Relaxed structures: P6/mmm MgB2(0001) on Pmc21 InGaN2(100) [wurtzite (11-20)]

4 cells of MgB2(0001) on 1 of InGaN2(100), with [1-100] along [001]; the film is strained by +2.6% and −4.7% in the plane and +0.5% along its normal. The learned potential PET-MAD placed the film on the substrate, for up to three pairs of terminations. DFT then relaxed up to 6 Å on each side of the interface, with the rest of the substrate held and the rest of the film rigid, and the same atoms of each slab alone.

The strained slab of P6/mmm MgB2(0001) alone (32 B and 16 Mg atoms), relaxed in r2SCAN+rVV10:
48
Lattice="5.4497 0 0 0 5.8485 0 0 0 25.6" pbc="T T F"
B 0.658 0.737 6.736
B 1.653 2.188 6.737
B 0.658 3.655 6.739
B 1.653 5.117 6.739
B 4.347 0.73 6.82
B 3.415 2.195 6.821
B 4.345 3.655 6.819
B 3.416 5.118 6.818
Mg 2.512 0.732 8.519
Mg 5.248 2.193 8.519
Mg 2.516 3.654 8.519
Mg 5.245 5.119 8.519
B 0.675 0.731 10.315
B 4.361 0.732 10.311
B 1.635 2.193 10.315
B 3.399 2.192 10.312
B 0.673 3.657 10.312
B 4.36 3.655 10.311
B 1.637 5.116 10.312
B 3.4 5.118 10.311
Mg 2.518 0.731 12.09
Mg 5.242 2.193 12.09
Mg 2.518 3.655 12.09
Mg 5.242 5.117 12.09
B 0.695 0.73 13.845
B 4.343 0.731 13.845
B 1.618 2.193 13.845
B 3.42 2.192 13.845
B 0.695 3.654 13.845
B 4.343 3.655 13.845
B 1.618 5.117 13.845
B 3.42 5.117 13.845
Mg 2.518 0.733 15.552
Mg 5.243 2.195 15.552
Mg 2.518 3.657 15.552
Mg 5.243 5.119 15.552
B 0.699 0.731 17.294
B 4.341 0.731 17.296
B 1.616 2.193 17.296
B 3.424 2.193 17.294
B 0.699 3.655 17.294
B 4.341 3.655 17.296
B 1.616 5.117 17.296
B 3.424 5.117 17.294
Mg 2.52 0.731 18.969
Mg 5.245 2.193 18.969
Mg 2.52 3.655 18.969
Mg 5.245 5.118 18.969

The interface (32 B, 14 Ga, 14 In, 16 Mg and 28 N atoms), relaxed in r2SCAN+rVV10:
104
Lattice="5.4497 0 0 0 5.8485 0 0 0 50.4" pbc="T T F"
N 1.891 2.066 7.381
N 4.616 3.784 7.377
Ga 0.09 2.215 7.704
Ga 2.816 3.635 7.703
In 2.705 0.974 9.015
In 5.43 4.876 9.014
N 4.872 1.088 9.121
N 2.149 4.763 9.121
N 1.956 2.067 10.743
N 4.682 3.783 10.741
Ga 0.01 2.002 10.794
Ga 2.736 3.847 10.793
In 2.726 1.012 12.428
N 4.896 1.078 12.428
In 0.001 4.837 12.428
N 2.172 4.771 12.428
Ga 0.007 1.987 14.099
N 1.951 2.085 14.099
N 4.676 3.763 14.099
Ga 2.732 3.862 14.099
In 2.726 1.012 15.769
N 4.896 1.078 15.769
In 0.001 4.837 15.769
N 2.172 4.771 15.769
Ga 0.007 1.987 17.44
N 1.951 2.085 17.44
N 4.676 3.763 17.44
Ga 2.732 3.862 17.44
In 2.726 1.012 19.111
N 4.896 1.078 19.111
In 0.001 4.837 19.111
N 2.172 4.771 19.111
Ga 0.007 1.987 20.781
N 1.951 2.085 20.781
N 4.676 3.763 20.781
Ga 2.732 3.862 20.781
In 2.726 1.012 22.452
N 4.896 1.078 22.452
In 0.001 4.837 22.452
N 2.172 4.771 22.452
Ga 0.007 1.987 24.122
N 1.951 2.085 24.122
N 4.676 3.763 24.122
Ga 2.732 3.862 24.122
In 2.745 1.003 25.778
N 4.905 1.068 25.765
N 2.165 4.773 25.841
In 5.447 4.837 25.781
Ga 0.054 1.98 27.384
N 1.97 2.085 27.428
N 4.637 3.723 27.422
Ga 2.708 3.852 27.502
N 4.999 1.048 28.985
In 5.364 4.796 29.067
In 2.88 1.385 29.199
N 2.001 4.372 29.419
B 5.404 1.343 30.429
B 2.491 5.307 30.63
B 1.572 3.695 30.806
B 1.56 0.915 30.995
B 5.242 3.796 31.144
B 4.098 4.957 31.068
B 2.527 2.34 31.247
B 4.228 2.395 31.159
Mg 3.358 0.809 32.818
Mg 0.677 2.293 32.823
Mg 0.638 5.24 32.766
Mg 3.389 3.737 32.926
B 1.535 0.826 34.54
B 5.22 0.826 34.539
B 1.531 3.756 34.542
B 2.489 5.216 34.537
B 4.266 5.218 34.544
B 2.491 2.283 34.576
B 4.27 2.282 34.573
B 5.228 3.753 34.558
Mg 3.377 0.828 36.327
Mg 0.653 2.29 36.327
Mg 3.377 3.752 36.327
Mg 0.653 5.214 36.327
B 1.554 0.827 38.082
B 5.202 0.828 38.082
B 2.477 2.29 38.082
B 4.279 2.289 38.082
B 1.554 3.751 38.082
B 5.202 3.752 38.082
B 2.477 5.214 38.082
B 4.279 5.214 38.082
Mg 3.378 0.83 39.788
Mg 0.653 2.292 39.788
Mg 3.378 3.754 39.788
Mg 0.653 5.216 39.788
B 1.559 0.828 41.531
B 5.2 0.828 41.532
B 2.476 2.29 41.532
B 4.284 2.29 41.531
B 1.559 3.752 41.531
B 5.2 3.752 41.532
B 2.476 5.214 41.532
B 4.284 5.214 41.531
Mg 3.38 0.828 43.205
Mg 0.655 2.29 43.205
Mg 3.38 3.753 43.205
Mg 0.655 5.215 43.205

The interface (32 B, 14 Ga, 14 In, 16 Mg and 28 N atoms), relaxed in r2SCAN+rVV10:
104
Lattice="5.4497 0 0 0 5.8485 0 0 0 50.4" pbc="T T F"
N 4.89 1.085 7.396
N 2.165 4.765 7.397
In 2.839 0.889 7.505
In 0.112 4.96 7.502
Ga 0.002 1.978 9.014
N 1.946 2.096 9.006
N 4.671 3.754 9.004
Ga 2.727 3.872 9.014
In 2.729 1.014 10.713
N 4.904 1.08 10.713
In 0.004 4.834 10.713
N 2.178 4.769 10.714
Ga 0.007 1.987 12.373
N 1.951 2.085 12.373
N 4.676 3.763 12.373
Ga 2.732 3.862 12.373
In 2.726 1.012 14.044
N 4.896 1.078 14.044
In 0.001 4.837 14.044
N 2.172 4.771 14.044
Ga 0.007 1.987 15.715
N 1.951 2.085 15.715
N 4.676 3.763 15.715
Ga 2.732 3.862 15.715
In 2.726 1.012 17.385
N 4.896 1.078 17.385
In 0.001 4.837 17.385
N 2.172 4.771 17.385
Ga 0.007 1.987 19.056
N 1.951 2.085 19.056
N 4.676 3.763 19.056
Ga 2.732 3.862 19.056
In 2.726 1.012 20.726
N 4.896 1.078 20.726
In 0.001 4.837 20.726
N 2.172 4.771 20.726
Ga 0.007 1.987 22.397
N 1.951 2.085 22.397
N 4.676 3.763 22.397
Ga 2.732 3.862 22.397
In 2.726 1.012 24.067
N 4.896 1.078 24.067
In 0.001 4.837 24.067
N 2.172 4.771 24.067
Ga 0.02 1.992 25.695
Ga 2.744 3.857 25.695
N 1.967 2.08 25.776
N 4.692 3.769 25.776
N 4.873 1.034 27.277
N 2.148 4.815 27.277
In 2.7 1.065 27.524
In 5.425 4.784 27.524
Ga 5.403 1.796 28.956
Ga 2.679 4.053 28.956
N 1.968 2.151 29.328
N 4.692 3.699 29.328
Mg 1.321 0.697 30.893
Mg 3.766 2.24 30.899
Mg 1.041 3.611 30.899
Mg 4.046 5.154 30.893
B 3.046 0.727 32.624
B 4.804 0.739 32.642
B 0.321 5.124 32.624
B 2.079 5.112 32.642
B 0.311 2.194 32.663
B 2.068 2.203 32.66
B 4.793 3.649 32.66
B 3.036 3.657 32.663
Mg 1.194 0.732 34.432
Mg 3.911 2.193 34.433
Mg 1.187 3.658 34.433
Mg 3.919 5.119 34.432
B 3.017 0.733 36.175
B 4.818 0.733 36.175
B 0.292 2.195 36.175
B 2.094 2.195 36.175
B 3.017 3.657 36.175
B 4.818 3.657 36.175
B 0.292 5.119 36.175
B 2.094 5.119 36.175
Mg 1.192 0.733 37.93
Mg 3.916 2.196 37.93
Mg 1.192 3.658 37.93
Mg 3.916 5.12 37.93
B 3.014 0.732 39.65
B 4.821 0.731 39.648
B 0.29 2.194 39.65
B 2.096 2.193 39.648
B 3.014 3.656 39.65
B 4.821 3.656 39.648
B 0.29 5.119 39.65
B 2.096 5.118 39.648
Mg 1.19 0.738 41.395
Mg 3.915 2.2 41.395
Mg 1.19 3.662 41.395
Mg 3.915 5.124 41.395
B 3.05 0.739 43.115
B 4.788 0.74 43.115
B 0.325 2.201 43.115
B 2.064 2.202 43.115
B 3.05 3.663 43.115
B 4.788 3.664 43.115
B 0.325 5.125 43.115
B 2.064 5.127 43.115

The strained slab of P6/mmm MgB2(0001) alone (32 B and 16 Mg atoms), relaxed in r2SCAN+rVV10:
48
Lattice="5.4497 0 0 0 5.8485 0 0 0 25.6" pbc="T T F"
Mg 1.219 0.731 6.649
Mg 3.943 2.193 6.649
Mg 1.219 3.655 6.649
Mg 3.943 5.117 6.649
B 3.06 0.731 8.374
B 4.826 0.731 8.374
B 0.336 2.193 8.374
B 2.101 2.193 8.374
B 3.06 3.655 8.374
B 4.826 3.656 8.374
B 0.336 5.118 8.374
B 2.102 5.117 8.374
Mg 1.218 0.731 10.162
Mg 3.943 2.193 10.162
Mg 1.218 3.656 10.162
Mg 3.943 5.118 10.162
B 3.042 0.732 11.892
B 4.844 0.731 11.892
B 0.318 2.194 11.892
B 2.119 2.193 11.892
B 3.042 3.656 11.892
B 4.844 3.655 11.892
B 0.318 5.118 11.892
B 2.119 5.117 11.892
Mg 1.218 0.732 13.647
Mg 3.942 2.194 13.647
Mg 1.218 3.656 13.647
Mg 3.942 5.119 13.647
B 3.04 0.731 15.367
B 4.847 0.73 15.366
B 0.315 2.193 15.367
B 2.122 2.192 15.366
B 3.04 3.655 15.367
B 4.847 3.654 15.366
B 0.315 5.117 15.367
B 2.122 5.117 15.366
Mg 1.216 0.737 17.113
Mg 3.941 2.199 17.113
Mg 1.216 3.661 17.113
Mg 3.941 5.123 17.113
B 3.076 0.738 18.833
B 4.814 0.739 18.833
B 0.351 2.2 18.833
B 2.089 2.201 18.833
B 3.076 3.662 18.833
B 4.814 3.663 18.833
B 0.351 5.124 18.833
B 2.089 5.125 18.833
